Relaxed surfaces of Al2MoN4 (I-42d)

Miller indices refer to the conventional cell with roughly a = 7.0 Å, c = 6.8 Å. A slab's termination, or an adsorbate's site, needn't be the most stable one. Unless it was free, the lattice is the bulk crystal's, which may come from another functional.

A (101) slab (24 Al, 12 Mo and 48 N atoms), relaxed in r2SCAN with the first 34 atoms held:
84
Lattice="5.9942 0 0 -2.1002 11.3384 0 0 0 29.2131" pbc="T T F"
Al 2.109 3.646 11.546
Al 4.056 9.315 11.546
Al 2.168 0.457 12.168
Al 4.115 6.126 12.168
Al 5.165 1.547 12.789
Al 1.117 7.217 12.789
N 3.793 0.3 13.109
N -0.254 5.969 13.109
N 0.796 0.817 13.404
N 1.751 3.658 13.393
N 2.743 6.487 13.404
N 3.699 9.328 13.393
N 4.785 3.167 13.676
N 0.737 8.836 13.676
Mo 0.153 4.389 13.997
Mo 2.1 10.058 13.997
Al 3.16 3.346 14.607
Al -0.888 9.016 14.607
Mo 1.203 0.859 15.216
Mo 3.15 6.528 15.216
N 2.802 1.751 15.537
N -1.246 7.42 15.537
N 0.325 4.76 15.809
N 3.322 4.779 15.821
N -0.725 10.449 15.821
N 2.272 10.429 15.809
N -0.16 1.757 16.104
N 1.787 7.427 16.104
Al 4.21 0.866 16.424
Al 0.162 6.535 16.424
Al 0.221 3.346 17.045
Al 2.168 9.015 17.045
Al 3.218 4.437 17.667
Al -0.83 10.106 17.667
N 1.803 3.285 8.016
N 4.023 8.62 8.18
Al 3.21 4.337 8.301
Al 0.367 4.382 8.285
Al -0.871 10.01 8.42
N -0.145 6.157 8.459
N 3.536 0.855 8.626
N 4.786 3.529 8.638
N 0.665 0.372 8.654
N 2.778 6.016 8.71
N 0.769 9.312 8.674
Mo 4.289 7.126 9.044
Mo 2.048 1.606 9.056
Al 5.072 0.468 9.636
Al 1.23 6.326 9.708
Mo 1.113 9.347 10.395
Mo 5.083 3.592 10.48
N 0.744 4.504 10.504
N 2.742 10.249 10.614
N 2.224 1.903 10.917
N 4.289 7.525 10.89
N 5.262 1.847 10.965
N 1.323 7.571 11.003
N 3.698 4.548 11.246
N -0.336 10.241 11.221
N 1.84 3.222 17.956
N 3.776 8.904 17.995
N 3.843 0.836 18.199
N -0.183 6.498 18.266
N 0.776 9.417 18.296
N 4.843 3.637 18.35
N 2.795 5.963 18.634
N 0.887 0.362 18.673
Mo 2.272 1.616 18.726
Mo 4.183 7.236 18.841
Al 5.097 0.522 19.484
Al 1.173 6.246 19.552
Mo -0.63 3.586 20.186
Mo 0.998 9.432 20.162
N 2.477 1.926 20.548
N 0.891 4.659 20.539
N 2.613 10.358 20.506
N 4.313 7.569 20.564
N 1.298 7.795 20.609
N -0.313 1.775 20.739
Al 2.408 3.757 20.799
Al 4.016 9.292 20.895
Al 1.187 0.709 21.011
N 4.059 4.298 21.113
N -0.497 10.288 21.196

A (110) slab (12 Al, 6 Mo and 24 N atoms), relaxed in r2SCAN:
42
Lattice="5.9942 0 0 -2.1002 5.6143 0 0 0 29.334" pbc="T T F"
N 2.488 5.126 7.346
N -0.68 5.383 7.393
Al 0.884 4.938 8.066
Mo 3.86 5.536 8.389
N -0.317 1.653 9.261
Al 4.102 2.472 9.496
N 1.049 4.247 9.804
N 4.033 4.226 9.802
N 2.607 1.507 9.942
Al 0.995 2.437 10.282
Mo 0.88 5.613 11.007
Al 3.894 4.61 11.583
N 4.589 0.205 11.911
N 0.614 2.473 12.167
N -0.48 5.309 12.233
N 3.559 2.981 12.489
Al 4.979 1.791 12.84
Mo 1.954 2.807 13.412
Al -0.082 5.266 14.063
N 1.547 4.36 14.347
N 2.139 1.432 14.656
N 5.136 1.432 14.678
N -1.45 4.36 14.987
Al 2.915 5.266 15.271
Mo -1.043 2.807 15.922
Al 1.982 1.791 16.494
N 0.562 2.981 16.845
N 2.517 5.309 17.101
N 3.611 2.473 17.167
N 1.591 0.205 17.423
Al 0.897 4.61 17.751
Mo 3.877 5.613 18.327
Al 3.992 2.437 19.052
N -0.39 1.507 19.392
N 1.036 4.226 19.532
N 4.046 4.247 19.53
Al 1.105 2.472 19.838
N 2.68 1.653 20.073
Mo 0.862 5.536 20.945
Al 3.881 4.938 21.268
N 2.317 5.383 21.941
N -0.509 5.126 21.988

A (101) slab (12 Al, 6 Mo and 24 N atoms), relaxed in r2SCAN with the first 16 atoms held:
42
Lattice="5.9942 0 0 -1.947 5.6692 0 0 0 28.5915" pbc="T T F"
Al 0.964 4.682 11.546
Al 0.906 1.493 12.168
N 2.531 0.601 12.487
N 4.066 3.248 12.771
N 1.068 3.268 12.782
N 5.492 0.607 13.055
Mo 3.894 1.499 13.375
Al 3.903 4.681 13.985
Mo 0.897 3.639 14.595
N -0.466 4.861 14.915
N 3.487 1.541 15.188
N 2.495 4.369 15.199
N 0.49 2.058 15.483
Al 1.861 0.811 15.802
Al 4.858 1.902 16.424
Al 2.853 4.382 17.045
N 4.636 3.597 7.54
Al 2.999 4.28 7.658
N 2.255 0.245 8.004
N 5.074 0.38 8.01
N 1.595 3.246 8.037
Mo 0.021 4.238 8.482
Al 1.964 1.743 9.036
Mo 4.939 0.764 9.733
N 3.56 1.999 10.015
N 0.585 1.492 10.328
N -0.406 4.276 10.376
N 2.583 4.819 10.646
Al 3.957 3.592 10.9
N 4.394 3.409 17.406
N 2.175 0.503 17.557
N 5.127 0.477 17.78
Mo -0.144 4.414 17.951
N 1.612 3.5 18.196
Al 2.053 1.741 18.86
Mo 5.122 0.804 19.621
N 3.644 1.913 19.902
N -0.379 4.551 19.873
N 0.621 1.824 20.098
Al 4.098 3.656 20.145
Al 1.234 3.775 20.125
N 2.749 4.791 20.528

A (112) slab (32 Al, 16 Mo and 64 N atoms), relaxed in r2SCAN with the first 44 atoms held:
112
Lattice="9.8509 0 0 0 11.9885 0 0 0 25.8085" pbc="T T F"
Al 0.604 0.086 11.13
Al 1.859 3.083 11.13
Al 0.604 6.08 11.13
Al 1.859 9.077 11.13
N 8.608 0.466 11.161
N 3.705 3.463 11.161
N 8.608 6.46 11.161
N 3.705 9.457 11.161
Mo 4.925 2.1 11.488
Mo 7.388 5.097 11.488
Mo 4.925 8.094 11.488
Mo 7.388 11.092 11.488
N 3.992 0.502 11.651
N 8.322 3.499 11.651
N 3.992 6.496 11.651
N 8.322 9.493 11.651
N 1.243 2.979 12.904
N 1.22 5.976 12.904
N 1.243 8.973 12.904
N 1.22 11.97 12.904
N 5.859 2.507 13.042
N 6.454 5.504 13.042
N 5.859 8.501 13.042
N 6.454 11.499 13.042
Al 3.066 0.144 13.249
Al 9.247 3.141 13.249
Al 3.066 6.138 13.249
Al 9.247 9.135 13.249
Al 6.785 1.136 13.937
Al 5.529 4.133 13.937
Al 6.785 7.13 13.937
Al 5.529 10.127 13.937
N 8.631 1.516 13.969
N 3.683 4.513 13.969
N 8.631 7.51 13.969
N 3.683 10.507 13.969
Mo 0 0.153 14.295
Mo 2.463 3.15 14.295
Mo 0 6.147 14.295
Mo 2.463 9.145 14.295
N 3.396 1.552 14.459
N 8.917 4.549 14.459
N 3.396 7.546 14.459
N 8.917 10.543 14.459
N 6.784 0.723 7.615
Al 3.176 4.009 7.594
N 6.705 6.677 7.572
N 0.606 0.027 7.747
N 2.074 5.488 7.741
N 1.95 2.675 7.753
N 4.954 3.71 7.767
N 2.174 8.817 7.836
N 5.292 9.623 7.791
N 9.239 5.078 7.882
Al 8.421 6.679 7.926
Al 3.556 10.029 7.882
Al 8.608 0.663 7.997
Al 5.905 2.17 8.25
Al 5.756 5.31 8.262
Al 6.459 10.996 8.284
Al 5.661 7.942 8.4
N 8.385 10.744 8.449
Mo 1.937 0.924 8.543
Mo 0.323 3.794 8.582
Mo 2.473 7.063 8.583
Mo 0.072 9.834 8.642
N 3.418 11.693 8.73
N 8.905 2.366 8.81
N 9.105 8.151 8.805
N 4.277 6.568 8.863
N 6.13 2.046 10.111
N 6.207 4.943 10.101
N 0.875 4.398 10.25
N 6.231 8.043 10.207
N 0.851 10.391 10.234
N 6.13 11.04 10.167
N 1.51 1.428 10.284
N 1.651 7.343 10.261
Al 8.015 2.117 10.444
Al 4.284 11.152 10.405
Al 4.412 5.147 10.537
Al 8.066 8.106 10.462
N 6.142 1.047 15.671
N 6.199 4.036 15.667
N 6.139 7.036 15.674
N 6.196 10.033 15.664
N 0.948 0.565 15.824
N 1.569 3.538 15.934
N 0.921 6.551 15.913
N 1.574 9.556 15.941
Al 4.344 1.244 16.106
Al 8.007 4.215 16.123
Al 4.345 7.26 16.134
Al 7.997 10.237 16.109
Al 2.08 5.223 16.423
Al 0.416 8.236 16.436
Al 0.536 2.166 16.687
Al 1.964 11.243 16.661
N 8.644 2.653 16.91
N 3.726 5.687 16.93
N 8.611 8.673 16.939
N 3.729 11.645 16.853
Mo 7.357 1.244 17.038
Mo 5.006 4.242 17.049
Mo 5.007 10.257 17.048
Mo 7.341 7.223 17.054
N 4.158 2.737 17.212
N 8.192 5.721 17.206
N 4.165 8.749 17.237
N 8.206 11.73 17.205
N 1.42 0.158 18.518
N 1.152 1.276 18.485

A (321) slab (24 Al, 12 Mo and 48 N atoms), relaxed in r2SCAN with the first 35 atoms held:
84
Lattice="5.9942 0 0 -2.2534 14.8748 0 0 0 26.3266" pbc="T T F"
Al 2.014 3.124 10.993
N 2.119 5.002 10.987
N 5.116 5.01 11.008
Al -1.194 14.301 11.011
N 1.481 12.119 11.099
Mo 4.047 0.613 11.234
N 3.64 2.389 11.6
Mo 4.944 6.726 11.699
N 2.531 9.478 12.05
N 0.643 2.586 12.162
Al 5.011 3.54 12.177
N -0.502 10.035 12.158
N 0.548 7.189 12.526
Al 1.956 5.939 12.615
N 1.965 14.58 12.846
Al 0.906 9.004 12.87
Al 1.861 12.701 12.852
N -1.032 14.587 12.867
N 3.581 6.822 12.958
Mo 3.894 10.19 13.093
N 3.487 11.966 13.46
Mo 1.05 1.429 13.558
N 4.631 4.181 13.909
N 1.598 4.738 14.017
N 0.49 12.163 14.021
Al -1.136 13.117 14.036
N 2.648 1.892 14.385
Al 4.056 0.642 14.474
Al 3.006 3.706 14.729
Al 3.961 7.404 14.711
N 1.068 9.289 14.726
N 4.066 9.282 14.705
N 5.681 1.524 14.817
Mo 0 4.893 14.952
N -0.407 6.669 15.319
N 3.428 1.093 7.522
Mo 3.182 2.757 8.049
N 3.235 5.089 8.255
N 2.464 13.028 8.435
N 0.42 5.562 8.502
Al 1.449 14.491 8.594
N 4.821 3.038 8.873
Al 4.852 4.896 9.142
N 1.752 2.585 9.24
N -0.699 10.255 9.216
Al 0.116 1.9 9.278
Mo 1.917 5.925 9.285
Al -0.024 8.552 9.413
N 1.668 7.904 9.53
N 3.862 10.317 9.518
Mo 2.907 11.974 9.817
N 5.625 0.425 10.189
N 4.536 7.691 10.184
N 0.453 14.806 10.178
Al 3.043 8.827 10.327
N -1.537 12.598 10.641
Al -0.197 11.304 10.747
Mo 0.891 10.986 15.409
N 1.131 14.336 15.638
N 2.642 6.796 15.941
Al 1.029 7.796 15.859
N -1.784 13.749 16.107
Al 3.905 10.279 16.438
N 2.341 11.349 16.506
Al 0.125 2.001 16.624
N 3.226 3.85 16.596
N 0.161 3.926 16.553
N -0.401 11.091 16.708
Mo -0.196 14.336 16.884
Al 2.49 14.237 16.996
N 1.695 1.272 17.318
Al 3.268 2.144 17.302
Mo 3.041 5.57 17.319
N 4.744 1.185 17.468
N 0.615 8.222 17.624
Al 0.119 5.156 17.901
N 3.64 9.087 17.882
Al 1.011 11.641 17.962
N 0.971 13.458 18.091
Al -1.063 7.873 18.151
N 4.624 6.082 18.288
N 1.746 5.564 18.509
Mo 1.952 8.942 18.732
N 1.369 10.466 19.3
